Relaxed structures from a DFT study of these cases:
- tricarbonyl(trimethylenemethane)ruthenium adsorbed on a full inhibitor layer of acetic acid (bound by AcOH → C2H3O2* + ½ H2; 5.6 per nm²) on bare TiN(100)
- the reaction Ru(tmm)(CO)3 → Ru(tmm)(CO)2* + CO* (Ru(tmm)(CO)3 = tricarbonyl(trimethylenemethane)ruthenium) at a full inhibitor layer of acetic acid (bound by AcOH → C2H3O2* + ½ H2; 5.6 per nm²) on bare TiN(100)
- the reaction [C2H3O2]* + Ru(tmm)(CO)3 → [C2H3O2]Ru(tmm)(CO)2* + CO (Ru(tmm)(CO)3 = tricarbonyl(trimethylenemethane)ruthenium) at a full inhibitor layer of acetic acid (bound by AcOH → C2H3O2* + ½ H2; 5.6 per nm²) on bare TiN(100)
- tricarbonyl(trimethylenemethane)ruthenium adsorbed on a full inhibitor layer of acetic acid (bound by AcOH → C2H3O2* + ½ H2; 5.6 per nm²), less one molecule per cell, on bare TiN(100)
- the reaction [C2H3O2]* + Ru(tmm)(CO)3 → [C2H3O2]Ru(tmm)(CO)2* + CO (Ru(tmm)(CO)3 = tricarbonyl(trimethylenemethane)ruthenium) at a full inhibitor layer of acetic acid (bound by AcOH → C2H3O2* + ½ H2; 5.6 per nm²), less one molecule per cell, on bare TiN(100)
- the reaction Ru(tmm)(CO)3 → Ru(tmm)(CO)2* + CO* (Ru(tmm)(CO)3 = tricarbonyl(trimethylenemethane)ruthenium) at a full inhibitor layer of acetic acid (bound by AcOH → C2H3O2* + ½ H2; 5.6 per nm²), less one molecule per cell, on bare TiN(100)

They can include metastable forms and reference structures, such as a clean host or a free molecule. Learned potentials proposed many of the starting structures, and made any amorphous part.

A slab (C25H33N80O21RuTi80), relaxed in r2SCAN+rVV10 with the first 80 atoms held:
240
Lattice="13.3585 0 0 0 13.3585 0 0 0 27.5" pbc="T T F"
N 0 0 6
N 6.679 0 6
Ti 4.676 0.668 6
Ti 11.355 0.668 6
N 2.672 1.336 6
N 9.351 1.336 6
Ti 0.668 2.004 6
Ti 7.347 2.004 6
N 5.343 2.672 6
N 12.023 2.672 6
Ti 3.34 3.34 6
Ti 10.019 3.34 6
N 1.336 4.008 6
N 8.015 4.008 6
Ti 6.011 4.676 6
Ti 12.691 4.676 6
N 4.008 5.343 6
N 10.687 5.343 6
Ti 2.004 6.011 6
Ti 8.683 6.011 6
N 0 6.679 6
N 6.679 6.679 6
Ti 4.676 7.347 6
Ti 11.355 7.347 6
N 2.672 8.015 6
N 9.351 8.015 6
Ti 0.668 8.683 6
Ti 7.347 8.683 6
N 5.343 9.351 6
N 12.023 9.351 6
Ti 3.34 10.019 6
Ti 10.019 10.019 6
N 1.336 10.687 6
N 8.015 10.687 6
Ti 6.011 11.355 6
Ti 12.691 11.355 6
N 4.008 12.023 6
N 10.687 12.023 6
Ti 2.004 12.691 6
Ti 8.683 12.691 6
Ti 0 0 8.112
Ti 6.679 0 8.112
N 4.676 0.668 8.112
N 11.355 0.668 8.112
Ti 2.672 1.336 8.112
Ti 9.351 1.336 8.112
N 0.668 2.004 8.112
N 7.347 2.004 8.112
Ti 5.343 2.672 8.112
Ti 12.023 2.672 8.112
N 3.34 3.34 8.112
N 10.019 3.34 8.112
Ti 1.336 4.008 8.112
Ti 8.015 4.008 8.112
N 6.011 4.676 8.112
N 12.691 4.676 8.112
Ti 4.008 5.343 8.112
Ti 10.687 5.343 8.112
N 2.004 6.011 8.112
N 8.683 6.011 8.112
Ti 0 6.679 8.112
Ti 6.679 6.679 8.112
N 4.676 7.347 8.112
N 11.355 7.347 8.112
Ti 2.672 8.015 8.112
Ti 9.351 8.015 8.112
N 0.668 8.683 8.112
N 7.347 8.683 8.112
Ti 5.343 9.351 8.112
Ti 12.023 9.351 8.112
N 3.34 10.019 8.112
N 10.019 10.019 8.112
Ti 1.336 10.687 8.112
Ti 8.015 10.687 8.112
N 6.011 11.355 8.112
N 12.691 11.355 8.112
Ti 4.008 12.023 8.112
Ti 10.687 12.023 8.112
N 2.004 12.691 8.112
N 8.683 12.691 8.112
Ti 4.67 0.668 10.216
Ti 11.354 0.651 10.242
N 9.354 1.332 10.237
Ti 0.676 2.002 10.224
Ti 7.351 1.996 10.22
N 5.344 2.672 10.237
N 12.02 2.673 10.242
Ti 3.339 3.35 10.214
Ti 10.007 3.35 10.248
Ti 6.021 4.677 10.212
Ti 12.695 4.692 10.243
Ti 2.002 6.014 10.226
Ti 8.685 6 10.232
Ti 11.357 7.342 10.232
Ti 4.667 7.357 10.224
Ti 0.667 8.687 10.231
Ti 7.349 8.673 10.226
Ti 3.342 10.023 10.234
Ti 10.016 10.016 10.224
Ti 6.012 11.351 10.215
Ti 12.692 11.36 10.218
Ti 2.006 12.698 10.222
Ti 8.68 12.68 10.233
N 6.678 13.355 10.25
N 0.001 0.003 10.258
N 2.673 1.343 10.251
N 1.333 4.01 10.258
N 8.014 4.001 10.264
N 4.01 5.349 10.251
N 10.687 5.342 10.267
N 0.002 6.685 10.261
N 6.677 6.678 10.253
N 2.668 8.021 10.26
N 9.352 8.007 10.26
N 5.344 9.351 10.258
N 12.021 9.352 10.259
N 1.339 10.691 10.253
N 8.014 10.68 10.254
N 4.008 12.024 10.253
N 10.684 12.017 10.252
Ti 12.019 2.676 12.233
N 6.01 4.672 12.245
N 6.011 11.354 12.245
N 12.691 11.362 12.249
N 4.666 0.698 12.277
Ti 9.35 1.311 12.275
N 0.646 1.998 12.305
N 7.35 1.97 12.281
Ti 5.345 2.669 12.328
N 3.366 3.359 12.277
N 2.018 5.993 12.289
N 8.654 5.986 12.315
N 4.66 7.376 12.288
N 11.382 7.365 12.29
N 7.358 8.644 12.29
N 0.656 8.719 12.303
N 9.992 10 12.289
N 2.035 12.717 12.282
N 8.675 12.675 12.35
N 11.362 0.667 12.377
Ti 2.669 1.359 12.359
N 10.018 3.335 12.386
Ti 1.345 4.007 12.368
Ti 8.001 3.983 12.386
N 12.694 4.669 12.373
Ti 4.018 5.349 12.354
Ti 10.675 5.335 12.388
Ti 0.007 6.685 12.376
Ti 6.675 6.664 12.36
Ti 2.663 8.032 12.375
Ti 9.343 7.996 12.371
Ti 5.343 9.357 12.37
Ti 12.019 9.372 12.366
N 3.345 10.028 12.362
Ti 1.344 10.698 12.358
Ti 8.018 10.678 12.364
Ti 4.013 12.042 12.362
Ti 10.682 12.02 12.361
Ti 6.673 13.349 12.355
Ti 13.355 13.353 12.372
O 5.579 2.789 14.343
O 2.608 1.717 14.4
O 1.611 3.734 14.386
O 7.615 3.736 14.437
O 4.32 5.544 14.386
O 10.626 5.743 14.408
O 6.329 6.554 14.38
O 0.334 6.835 14.401
O 9.577 7.73 14.398
O 2.347 7.841 14.396
O 5.71 9.482 14.397
O 11.85 9.72 14.4
O 7.735 10.458 14.375
O 1.274 11.039 14.37
O 10.823 11.72 14.38
O 4.312 12.256 14.381
O 0.28 13.051 14.409
O 6.338 13.231 14.382
O 9.295 1.233 14.562
H 12.448 2.459 14.84
C 10.299 6.843 14.942
C 0.939 12.11 14.947
C 2.236 2.79 14.954
C 6.588 3.222 14.968
C 5.275 6.153 14.951
C 1.365 7.296 14.974
C 6.77 9.883 14.956
C 11.304 10.711 14.967
C 5.3 12.796 14.957
C 9.722 1.695 15.527
H 12.387 4.186 15.493
C 12.307 3.124 15.69
H 11.659 7.905 16.093
H 12.456 0.544 16.251
C 10.877 7.167 16.286
C 2.606 3.005 16.393
H 3.529 3.591 16.382
C 5.125 6.465 16.412
C 6.93 9.632 16.428
C 1.349 12.261 16.385
C 5.215 12.94 16.45
C 6.537 3.1 16.466
C 1.447 7.143 16.465
H 4.597 7.421 16.468
H 7.522 8.717 16.528
C 11.185 10.688 16.466
H 2.218 11.636 16.577
H 1.561 13.306 16.603
H 4.506 0.386 16.661
H 1.967 6.201 16.662
H 10.245 10.186 16.71
H 7.357 2.464 16.805
H 5.592 2.665 16.777
H 11.316 6.288 16.75
H 2.792 2.062 16.904
H 1.839 3.581 16.907
H 6.676 4.077 16.926
C 9.534 4.154 16.946
H 4.52 5.713 16.916
H 6.097 6.574 16.889
H 0.454 7.085 16.906
H 10.128 7.618 16.937
H 2.025 7.954 16.904
H 5.968 9.482 16.911
H 12 10.125 16.917
H 7.482 10.447 16.894
H 11.139 11.703 16.858
H 4.818 12.027 16.892
H 6.183 13.191 16.877
Ru 10.574 2.541 16.984
C 12.65 2.577 16.966
O 8.911 5.108 17.029
H 0.53 11.937 17.031
C 12.346 1.187 17.116
H 12.426 4.474 17.993
H 12.471 0.73 18.091
C 12.329 3.399 18.092
C 9.615 1.746 18.437
H 12.462 2.996 19.088
O 9.065 1.23 19.3

A slab (C25H33N80O21RuTi80), relaxed in r2SCAN+rVV10 with the first 80 atoms held:
240
Lattice="13.3585 0 0 0 13.3585 0 0 0 27.5" pbc="T T F"
N 0 0 6
N 6.679 0 6
Ti 4.676 0.668 6
Ti 11.355 0.668 6
N 2.672 1.336 6
N 9.351 1.336 6
Ti 0.668 2.004 6
Ti 7.347 2.004 6
N 5.343 2.672 6
N 12.023 2.672 6
Ti 3.34 3.34 6
Ti 10.019 3.34 6
N 1.336 4.008 6
N 8.015 4.008 6
Ti 6.011 4.676 6
Ti 12.691 4.676 6
N 4.008 5.343 6
N 10.687 5.343 6
Ti 2.004 6.011 6
Ti 8.683 6.011 6
N 0 6.679 6
N 6.679 6.679 6
Ti 4.676 7.347 6
Ti 11.355 7.347 6
N 2.672 8.015 6
N 9.351 8.015 6
Ti 0.668 8.683 6
Ti 7.347 8.683 6
N 5.343 9.351 6
N 12.023 9.351 6
Ti 3.34 10.019 6
Ti 10.019 10.019 6
N 1.336 10.687 6
N 8.015 10.687 6
Ti 6.011 11.355 6
Ti 12.691 11.355 6
N 4.008 12.023 6
N 10.687 12.023 6
Ti 2.004 12.691 6
Ti 8.683 12.691 6
Ti 0 0 8.112
Ti 6.679 0 8.112
N 4.676 0.668 8.112
N 11.355 0.668 8.112
Ti 2.672 1.336 8.112
Ti 9.351 1.336 8.112
N 0.668 2.004 8.112
N 7.347 2.004 8.112
Ti 5.343 2.672 8.112
Ti 12.023 2.672 8.112
N 3.34 3.34 8.112
N 10.019 3.34 8.112
Ti 1.336 4.008 8.112
Ti 8.015 4.008 8.112
N 6.011 4.676 8.112
N 12.691 4.676 8.112
Ti 4.008 5.343 8.112
Ti 10.687 5.343 8.112
N 2.004 6.011 8.112
N 8.683 6.011 8.112
Ti 0 6.679 8.112
Ti 6.679 6.679 8.112
N 4.676 7.347 8.112
N 11.355 7.347 8.112
Ti 2.672 8.015 8.112
Ti 9.351 8.015 8.112
N 0.668 8.683 8.112
N 7.347 8.683 8.112
Ti 5.343 9.351 8.112
Ti 12.023 9.351 8.112
N 3.34 10.019 8.112
N 10.019 10.019 8.112
Ti 1.336 10.687 8.112
Ti 8.015 10.687 8.112
N 6.011 11.355 8.112
N 12.691 11.355 8.112
Ti 4.008 12.023 8.112
Ti 10.687 12.023 8.112
N 2.004 12.691 8.112
N 8.683 12.691 8.112
Ti 11.355 0.65 10.242
Ti 4.67 0.669 10.216
N 9.354 1.332 10.237
Ti 0.677 2.002 10.223
Ti 7.35 1.996 10.221
N 5.344 2.672 10.236
N 12.02 2.673 10.243
Ti 3.339 3.35 10.214
Ti 10.006 3.35 10.247
Ti 6.022 4.676 10.212
Ti 12.695 4.693 10.243
Ti 2.002 6.014 10.226
Ti 8.684 6 10.232
Ti 11.357 7.341 10.232
Ti 4.668 7.357 10.224
Ti 0.666 8.687 10.231
Ti 7.349 8.673 10.226
Ti 3.342 10.022 10.233
Ti 10.017 10.016 10.224
Ti 6.012 11.351 10.215
Ti 12.692 11.36 10.218
Ti 2.005 12.698 10.222
Ti 8.68 12.68 10.233
N 0.001 0.003 10.258
N 2.673 1.343 10.251
N 1.333 4.01 10.258
N 8.014 4.001 10.265
N 4.01 5.349 10.251
N 10.687 5.342 10.267
N 0.002 6.685 10.262
N 6.677 6.678 10.253
N 2.668 8.021 10.26
N 9.352 8.007 10.26
N 5.344 9.351 10.258
N 12.021 9.352 10.259
N 1.339 10.691 10.253
N 8.014 10.68 10.254
N 4.008 12.024 10.254
N 10.684 12.017 10.253
N 6.678 13.355 10.25
Ti 12.019 2.675 12.232
N 6.01 4.672 12.245
N 6.011 11.354 12.246
N 12.692 11.362 12.249
N 4.666 0.698 12.276
Ti 9.351 1.312 12.275
N 0.645 1.998 12.305
N 7.35 1.97 12.282
Ti 5.345 2.67 12.328
N 3.366 3.359 12.276
N 2.018 5.993 12.29
N 8.654 5.985 12.315
N 4.66 7.376 12.288
N 11.382 7.365 12.291
N 7.358 8.645 12.29
N 0.656 8.719 12.303
N 9.993 10 12.289
N 2.035 12.717 12.282
N 8.675 12.675 12.35
N 11.362 0.668 12.376
Ti 2.669 1.359 12.359
N 10.018 3.335 12.385
Ti 1.345 4.007 12.369
Ti 8 3.983 12.387
N 12.694 4.669 12.373
Ti 4.017 5.349 12.354
Ti 10.674 5.335 12.389
Ti 0.007 6.685 12.376
Ti 6.675 6.664 12.36
Ti 2.663 8.031 12.375
Ti 9.343 7.996 12.372
Ti 5.344 9.357 12.37
Ti 12.018 9.371 12.367
N 3.345 10.028 12.361
Ti 1.343 10.698 12.357
Ti 8.017 10.678 12.364
Ti 4.013 12.042 12.363
Ti 10.682 12.019 12.362
Ti 6.673 13.349 12.355
Ti 13.356 13.353 12.372
O 5.577 2.789 14.341
O 2.608 1.716 14.399
O 1.611 3.733 14.387
O 7.615 3.733 14.44
O 4.319 5.544 14.385
O 10.623 5.741 14.41
O 6.328 6.553 14.381
O 0.333 6.838 14.402
O 9.574 7.729 14.398
O 2.346 7.844 14.395
O 5.712 9.481 14.398
O 11.849 9.72 14.401
O 7.736 10.457 14.375
O 1.275 11.038 14.37
O 10.823 11.72 14.38
O 4.312 12.256 14.381
O 0.282 13.05 14.409
O 6.338 13.232 14.383
O 9.308 1.244 14.557
H 12.473 2.509 14.868
C 10.293 6.84 14.944
C 0.941 12.11 14.946
C 2.236 2.789 14.955
C 6.587 3.216 14.968
C 5.274 6.153 14.952
C 1.362 7.304 14.975
C 6.773 9.879 14.957
C 11.304 10.711 14.968
C 5.301 12.793 14.958
C 9.736 1.699 15.525
H 12.398 4.217 15.559
C 12.32 3.151 15.734
H 11.642 7.903 16.108
H 12.479 0.56 16.237
C 10.861 7.162 16.293
C 2.608 3.003 16.392
H 3.538 3.578 16.379
C 5.122 6.465 16.412
C 6.938 9.62 16.427
C 1.356 12.26 16.383
C 6.535 3.086 16.465
C 1.438 7.166 16.468
H 4.604 7.426 16.468
H 7.523 8.7 16.52
C 11.188 10.689 16.466
C 5.219 12.922 16.452
H 2.24 11.654 16.566
H 1.546 13.308 16.609
H 4.45 0.306 16.68
H 1.954 6.224 16.677
H 10.251 10.183 16.712
H 7.377 2.482 16.807
H 5.604 2.615 16.769
H 11.3 6.284 16.759
H 2.785 2.06 16.906
H 1.849 3.59 16.906
H 6.634 4.066 16.929
H 4.508 5.718 16.913
H 6.094 6.563 16.893
H 0.443 7.116 16.905
H 10.107 7.609 16.939
H 2.018 7.979 16.9
H 5.977 9.474 16.914
H 12.006 10.13 16.917
H 7.497 10.43 16.894
H 11.138 11.704 16.858
H 4.897 11.976 16.887
H 6.17 13.237 16.875
Ru 10.578 2.528 16.999
C 12.655 2.577 17
C 9.533 4.139 16.977
H 0.549 11.911 17.032
C 12.358 1.182 17.115
O 8.905 5.09 17.06
H 12.479 0.704 18.08
C 12.317 3.37 18.142
H 12.409 4.447 18.072
C 9.617 1.696 18.431
H 12.444 2.942 19.129
O 9.063 1.154 19.275

A slab (C18H27N80O18Ti80), relaxed in r2SCAN+rVV10 with the first 80 atoms held:
223
Lattice="13.3585 0 0 0 13.3585 0 0 0 25" pbc="T T F"
N 0 0 6
N 6.679 0 6
Ti 4.676 0.668 6
Ti 11.355 0.668 6
N 2.672 1.336 6
N 9.351 1.336 6
Ti 0.668 2.004 6
Ti 7.347 2.004 6
N 5.343 2.672 6
N 12.023 2.672 6
Ti 3.34 3.34 6
Ti 10.019 3.34 6
N 1.336 4.008 6
N 8.015 4.008 6
Ti 6.011 4.676 6
Ti 12.691 4.676 6
N 4.008 5.343 6
N 10.687 5.343 6
Ti 2.004 6.011 6
Ti 8.683 6.011 6
N 0 6.679 6
N 6.679 6.679 6
Ti 4.676 7.347 6
Ti 11.355 7.347 6
N 2.672 8.015 6
N 9.351 8.015 6
Ti 0.668 8.683 6
Ti 7.347 8.683 6
N 5.343 9.351 6
N 12.023 9.351 6
Ti 3.34 10.019 6
Ti 10.019 10.019 6
N 1.336 10.687 6
N 8.015 10.687 6
Ti 6.011 11.355 6
Ti 12.691 11.355 6
N 4.008 12.023 6
N 10.687 12.023 6
Ti 2.004 12.691 6
Ti 8.683 12.691 6
Ti 0 0 8.112
Ti 6.679 0 8.112
N 4.676 0.668 8.112
N 11.355 0.668 8.112
Ti 2.672 1.336 8.112
Ti 9.351 1.336 8.112
N 0.668 2.004 8.112
N 7.347 2.004 8.112
Ti 5.343 2.672 8.112
Ti 12.023 2.672 8.112
N 3.34 3.34 8.112
N 10.019 3.34 8.112
Ti 1.336 4.008 8.112
Ti 8.015 4.008 8.112
N 6.011 4.676 8.112
N 12.691 4.676 8.112
Ti 4.008 5.343 8.112
Ti 10.687 5.343 8.112
N 2.004 6.011 8.112
N 8.683 6.011 8.112
Ti 0 6.679 8.112
Ti 6.679 6.679 8.112
N 4.676 7.347 8.112
N 11.355 7.347 8.112
Ti 2.672 8.015 8.112
Ti 9.351 8.015 8.112
N 0.668 8.683 8.112
N 7.347 8.683 8.112
Ti 5.343 9.351 8.112
Ti 12.023 9.351 8.112
N 3.34 10.019 8.112
N 10.019 10.019 8.112
Ti 1.336 10.687 8.112
Ti 8.015 10.687 8.112
N 6.011 11.355 8.112
N 12.691 11.355 8.112
Ti 4.008 12.023 8.112
Ti 10.687 12.023 8.112
N 2.004 12.691 8.112
N 8.683 12.691 8.112
Ti 11.365 0.643 10.232
Ti 4.672 0.671 10.223
N 9.354 1.331 10.238
Ti 0.68 2.003 10.219
Ti 7.338 1.998 10.214
N 5.343 2.673 10.248
N 12.022 2.671 10.241
Ti 3.344 3.349 10.222
Ti 10.011 3.36 10.229
Ti 6.02 4.676 10.213
Ti 12.698 4.692 10.24
Ti 2.001 6.013 10.228
Ti 8.682 6.003 10.225
Ti 11.357 7.338 10.231
Ti 4.665 7.357 10.224
Ti 0.667 8.688 10.231
Ti 7.347 8.678 10.227
Ti 3.341 10.025 10.236
Ti 10.017 10.016 10.225
Ti 6.011 11.354 10.217
Ti 12.691 11.357 10.22
Ti 2.003 12.699 10.224
Ti 8.677 12.669 10.231
N 0.004 0.001 10.255
N 2.676 1.343 10.253
N 1.336 4.009 10.26
N 8.014 4.001 10.252
N 4.009 5.349 10.252
N 10.689 5.345 10.262
N 0.003 6.684 10.263
N 6.676 6.679 10.254
N 2.667 8.021 10.261
N 9.352 8.008 10.258
N 12.021 9.35 10.258
N 5.342 9.352 10.258
N 1.339 10.692 10.258
N 8.013 10.678 10.255
N 4.007 12.026 10.256
N 10.684 12.016 10.257
N 6.679 13.355 10.253
Ti 9.357 1.32 12.224
Ti 12.018 2.671 12.229
N 6.014 4.673 12.245
N 6.012 11.356 12.247
N 4.671 0.704 12.286
N 0.644 1.994 12.294
N 7.364 1.97 12.285
N 3.368 3.36 12.293
N 2.016 5.991 12.294
N 8.654 5.987 12.298
N 4.659 7.377 12.289
N 11.378 7.359 12.295
N 7.355 8.645 12.29
N 0.655 8.72 12.298
N 9.989 9.995 12.288
N 12.689 11.36 12.251
N 2.034 12.716 12.287
Ti 13.352 0.001 12.371
N 11.353 0.669 12.38
Ti 2.675 1.36 12.361
Ti 5.358 2.677 12.353
N 10.02 3.325 12.369
Ti 1.341 4.003 12.375
Ti 8.017 3.989 12.363
N 12.691 4.668 12.373
Ti 4.011 5.347 12.354
Ti 10.683 5.338 12.384
Ti 0.007 6.678 12.382
Ti 6.671 6.664 12.36
Ti 2.662 8.034 12.376
Ti 9.343 7.992 12.368
Ti 5.342 9.357 12.369
Ti 12.02 9.361 12.365
N 3.342 10.032 12.366
Ti 1.341 10.708 12.369
Ti 8.015 10.675 12.365
Ti 4.012 12.04 12.366
Ti 10.684 12.017 12.373
N 8.681 12.686 12.365
Ti 6.679 13.351 12.362
O 2.583 1.693 14.4
O 5.665 2.83 14.388
O 1.531 3.681 14.392
O 7.705 3.778 14.388
O 4.302 5.549 14.378
O 10.521 5.681 14.394
O 6.318 6.546 14.388
O 0.314 6.884 14.392
O 9.491 7.68 14.397
O 2.328 7.885 14.396
O 5.696 9.493 14.392
O 11.823 9.656 14.388
O 7.724 10.464 14.381
O 1.217 11.054 14.388
O 10.797 11.655 14.389
O 4.306 12.271 14.383
O 0.214 13.064 14.386
O 6.335 13.24 14.387
C 5.254 6.154 14.95
C 2.129 2.726 14.968
C 6.696 3.28 14.965
C 10.033 6.691 14.973
C 1.297 7.432 14.97
C 6.741 9.92 14.96
C 11.222 10.613 14.96
C 0.803 12.101 14.959
C 5.279 12.838 14.957
C 2.342 2.869 16.447
C 5.091 6.474 16.407
C 6.837 9.745 16.45
C 10.961 10.475 16.432
C 1.057 12.244 16.432
C 5.158 13.086 16.433
C 6.745 3.189 16.465
C 10.145 6.732 16.47
H 4.737 7.508 16.457
C 1.201 7.592 16.459
H 10.083 9.832 16.535
H 1.9 12.931 16.541
H 4.765 0.742 16.551
H 3.183 3.556 16.581
H 0.588 8.478 16.646
H 7.239 8.744 16.629
H 7.185 2.222 16.724
H 11.125 7.154 16.709
H 2.584 1.914 16.909
H 5.743 3.23 16.887
H 1.467 3.316 16.914
H 7.378 3.973 16.876
H 10.099 5.726 16.88
H 4.349 5.828 16.871
H 6.046 6.417 16.928
H 0.699 6.733 16.9
H 9.377 7.37 16.902
H 2.183 7.747 16.9
H 5.852 9.804 16.909
H 11.796 9.984 16.929
H 7.517 10.477 16.88
H 1.32 11.288 16.879
H 10.745 11.441 16.882
H 4.46 12.385 16.887
H 0.195 12.69 16.925
H 6.133 13.04 16.913

A slab (C25H33N80O21RuTi80), relaxed in r2SCAN+rVV10 with the first 80 atoms held:
240
Lattice="13.3585 0 0 0 13.3585 0 0 0 27.5" pbc="T T F"
N 0 0 6
N 6.679 0 6
Ti 4.676 0.668 6
Ti 11.355 0.668 6
N 2.672 1.336 6
N 9.351 1.336 6
Ti 0.668 2.004 6
Ti 7.347 2.004 6
N 5.343 2.672 6
N 12.023 2.672 6
Ti 3.34 3.34 6
Ti 10.019 3.34 6
N 1.336 4.008 6
N 8.015 4.008 6
Ti 6.011 4.676 6
Ti 12.691 4.676 6
N 4.008 5.343 6
N 10.687 5.343 6
Ti 2.004 6.011 6
Ti 8.683 6.011 6
N 0 6.679 6
N 6.679 6.679 6
Ti 4.676 7.347 6
Ti 11.355 7.347 6
N 2.672 8.015 6
N 9.351 8.015 6
Ti 0.668 8.683 6
Ti 7.347 8.683 6
N 5.343 9.351 6
N 12.023 9.351 6
Ti 3.34 10.019 6
Ti 10.019 10.019 6
N 1.336 10.687 6
N 8.015 10.687 6
Ti 6.011 11.355 6
Ti 12.691 11.355 6
N 4.008 12.023 6
N 10.687 12.023 6
Ti 2.004 12.691 6
Ti 8.683 12.691 6
Ti 0 0 8.112
Ti 6.679 0 8.112
N 4.676 0.668 8.112
N 11.355 0.668 8.112
Ti 2.672 1.336 8.112
Ti 9.351 1.336 8.112
N 0.668 2.004 8.112
N 7.347 2.004 8.112
Ti 5.343 2.672 8.112
Ti 12.023 2.672 8.112
N 3.34 3.34 8.112
N 10.019 3.34 8.112
Ti 1.336 4.008 8.112
Ti 8.015 4.008 8.112
N 6.011 4.676 8.112
N 12.691 4.676 8.112
Ti 4.008 5.343 8.112
Ti 10.687 5.343 8.112
N 2.004 6.011 8.112
N 8.683 6.011 8.112
Ti 0 6.679 8.112
Ti 6.679 6.679 8.112
N 4.676 7.347 8.112
N 11.355 7.347 8.112
Ti 2.672 8.015 8.112
Ti 9.351 8.015 8.112
N 0.668 8.683 8.112
N 7.347 8.683 8.112
Ti 5.343 9.351 8.112
Ti 12.023 9.351 8.112
N 3.34 10.019 8.112
N 10.019 10.019 8.112
Ti 1.336 10.687 8.112
Ti 8.015 10.687 8.112
N 6.011 11.355 8.112
N 12.691 11.355 8.112
Ti 4.008 12.023 8.112
Ti 10.687 12.023 8.112
N 2.004 12.691 8.112
N 8.683 12.691 8.112
Ti 4.674 0.67 10.214
N 2.671 1.343 10.249
N 9.355 1.333 10.216
Ti 0.665 2.003 10.226
Ti 7.369 1.993 10.239
N 5.346 2.671 10.234
Ti 3.335 3.35 10.211
Ti 6.018 4.675 10.21
Ti 12.689 4.682 10.243
Ti 2.002 6.015 10.224
Ti 8.685 5.997 10.23
Ti 11.359 7.345 10.225
Ti 4.667 7.357 10.223
Ti 0.67 8.691 10.226
Ti 7.348 8.668 10.223
Ti 3.342 10.024 10.235
Ti 10.012 10.014 10.219
Ti 6.014 11.351 10.215
Ti 12.69 11.364 10.217
Ti 2.011 12.697 10.219
N 13.356 0.004 10.256
Ti 11.337 0.668 10.268
N 12.018 2.672 10.257
Ti 10.01 3.328 10.275
N 1.332 4.01 10.257
N 8.016 3.999 10.273
N 4.009 5.35 10.251
N 10.686 5.338 10.266
N 0.003 6.683 10.259
N 6.677 6.676 10.253
N 2.669 8.022 10.259
N 9.352 8.005 10.26
N 5.344 9.352 10.258
N 12.021 9.353 10.252
N 1.339 10.693 10.256
N 8.014 10.682 10.252
N 4.009 12.024 10.254
N 10.684 12.021 10.263
Ti 8.689 12.698 10.26
N 6.682 13.356 10.256
N 6.007 4.673 12.244
N 6.009 11.354 12.246
N 12.692 11.36 12.247
N 4.664 0.698 12.278
N 0.657 1.997 12.29
N 7.326 1.984 12.281
Ti 5.342 2.666 12.329
Ti 12.038 2.685 12.305
N 3.363 3.36 12.275
N 2.019 5.994 12.29
N 8.653 5.986 12.313
N 4.659 7.378 12.284
N 11.384 7.365 12.281
N 7.357 8.64 12.287
N 0.659 8.72 12.294
N 9.993 9.994 12.285
N 2.036 12.716 12.279
Ti 13.345 -0.001 12.371
N 11.378 0.652 12.375
Ti 9.348 1.304 12.354
Ti 2.67 1.357 12.355
N 10.019 3.362 12.381
Ti 1.354 4.012 12.368
Ti 7.99 3.986 12.403
N 12.701 4.685 12.35
Ti 4.016 5.349 12.354
Ti 10.669 5.334 12.388
Ti 0.007 6.681 12.373
Ti 6.675 6.666 12.361
Ti 2.662 8.035 12.374
Ti 9.343 7.996 12.375
Ti 5.343 9.355 12.369
Ti 12.024 9.361 12.353
N 3.343 10.03 12.365
Ti 1.344 10.707 12.365
Ti 8.017 10.68 12.365
Ti 4.013 12.039 12.364
Ti 10.685 12.004 12.383
N 8.669 12.641 12.355
Ti 6.668 13.348 12.366
O 5.546 2.788 14.339
C 9.173 1.207 14.446
O 2.561 1.687 14.393
O 1.568 3.706 14.38
O 7.568 3.761 14.445
O 4.315 5.553 14.381
O 10.632 5.732 14.395
O 6.32 6.566 14.377
O 0.334 6.851 14.389
O 9.59 7.721 14.392
O 2.347 7.852 14.391
O 5.706 9.485 14.394
O 11.885 9.675 14.375
O 7.731 10.458 14.373
O 1.245 11.063 14.379
O 10.842 11.665 14.394
O 4.303 12.262 14.391
O 0.239 13.072 14.392
O 6.332 13.228 14.384
O 12.157 2.791 14.579
C 5.263 6.173 14.947
C 10.309 6.829 14.936
C 0.878 12.131 14.947
C 2.092 2.713 14.962
C 6.531 3.263 14.974
C 1.359 7.313 14.967
C 6.763 9.89 14.956
C 11.372 10.67 14.964
C 5.29 12.806 14.963
C 11.512 2.74 15.542
O 9.034 1.151 15.596
H 11.698 7.85 16.082
C 10.889 7.143 16.28
C 5.099 6.507 16.4
H 4.567 7.462 16.436
C 6.914 9.658 16.432
C 1.28 12.312 16.38
H 2.293 12.722 16.358
C 2.158 2.788 16.462
C 6.43 3.212 16.473
C 1.432 7.171 16.46
H 7.503 8.743 16.549
C 11.388 10.682 16.464
C 5.21 12.987 16.452
H 4.589 0.509 16.638
H 2.847 3.592 16.731
H 1.97 6.241 16.667
H 5.438 2.878 16.765
C 9.413 4.147 16.819
H 11.295 6.251 16.751
H 10.396 10.388 16.816
H 11.585 11.692 16.815
H 2.499 1.851 16.894
H 7.181 2.52 16.86
H 1.175 3.055 16.852
H 6.647 4.189 16.899
O 8.87 5.156 16.923
H 4.492 5.758 16.906
H 6.066 6.625 16.884
H 0.438 7.093 16.893
H 10.153 7.628 16.92
H 1.993 7.995 16.896
H 5.948 9.518 16.911
H 12.125 9.985 16.857
H 7.466 10.478 16.888
H 1.312 11.356 16.899
H 4.728 12.127 16.916
H 0.626 13.019 16.884
H 6.197 13.161 16.874
Ru 10.348 2.521 16.987
H 12.377 0.725 17.954
H 10.733 13.247 17.998
C 11.307 0.802 18.092
H 12.55 3.093 18.565
C 11.476 3.114 18.709
H 8.759 1.089 18.871
C 10.787 1.854 18.893
C 9.369 1.985 18.937
H 11.095 3.992 19.219
H 8.934 2.823 19.466
